Relaxed structures from a DFT study of gaseous GeH(NMe2)2; name: bis(dimethylamido)hydridogermanium

They can include metastable forms and fragments. An ion may have rearranged or come apart. Learned potentials proposed many of the starting structures.

The neutral form of GeH(NMe2)2 (4 C, 1 Ge, 13 H and 2 N atoms, doublet), relaxed in ωB97X-D3(BJ):
20
pbc="F F F"
Ge -1.211 -0.124 -0.045
H -2.162 0.697 -0.977
C 0.921 -1.925 -0.626
N 0.074 -0.864 -1.14
C -0.155 -0.971 -2.569
H 0.517 -2.935 -0.841
H 1.035 -1.838 0.466
H 1.93 -1.868 -1.074
H 0.8 -0.875 -3.118
H -0.608 -1.94 -2.86
H -0.819 -0.164 -2.915
C 1.039 0.99 1.373
N -0.356 1.136 1.013
C -1.153 1.802 2.026
H 1.467 1.981 1.61
H 1.197 0.343 2.261
H 1.604 0.572 0.528
H -2.199 1.892 1.691
H -0.768 2.823 2.201
H -1.153 1.271 2.999

The cation of GeH(NMe2)2 (4 C, 1 Ge, 13 H and 2 N atoms, charge +1, singlet), relaxed in ωB97X-D3(BJ):
20
pbc="F F F"
Ge -0.794 0.357 -0.414
H -2.044 0.915 -1.065
C 1.139 -1.735 -0.711
N 0.054 -0.916 -1.257
C -0.295 -1.219 -2.652
H 0.93 -2.795 -0.927
H 1.211 -1.623 0.377
H 2.104 -1.466 -1.17
H 0.568 -1.029 -3.309
H -0.588 -2.277 -2.742
H -1.134 -0.595 -2.993
C 0.965 0.802 1.802
N -0.312 1.035 1.121
C -1.245 1.9 1.855
H 1.377 1.769 2.128
H 0.826 0.162 2.688
H 1.694 0.337 1.128
H -2.168 2.061 1.279
H -0.776 2.879 2.044
H -1.513 1.439 2.818

The anion of GeH(NMe2)2 (4 C, 1 Ge, 13 H and 2 N atoms, charge -1, singlet), relaxed in ωB97X-D3(BJ):
20
pbc="F F F"
Ge 1.512 0.652 0.69
H 1.361 -0.046 2.139
C -1.396 0.728 1.364
N -0.283 1.408 0.761
C -0.696 2.196 -0.368
H -1.942 0.052 0.662
H -2.156 1.446 1.755
H -1.051 0.113 2.211
H 0.178 2.694 -0.821
H -1.424 2.99 -0.08
H -1.191 1.599 -1.174
C 1.315 -0.968 -1.693
N 1.266 -1.036 -0.257
C 0.325 -2.029 0.186
H 0.329 -0.729 -2.164
H 2.026 -0.186 -2.01
H 1.648 -1.931 -2.145
H 0.608 -3.05 -0.162
H 0.286 -2.05 1.287
H -0.716 -1.854 -0.181
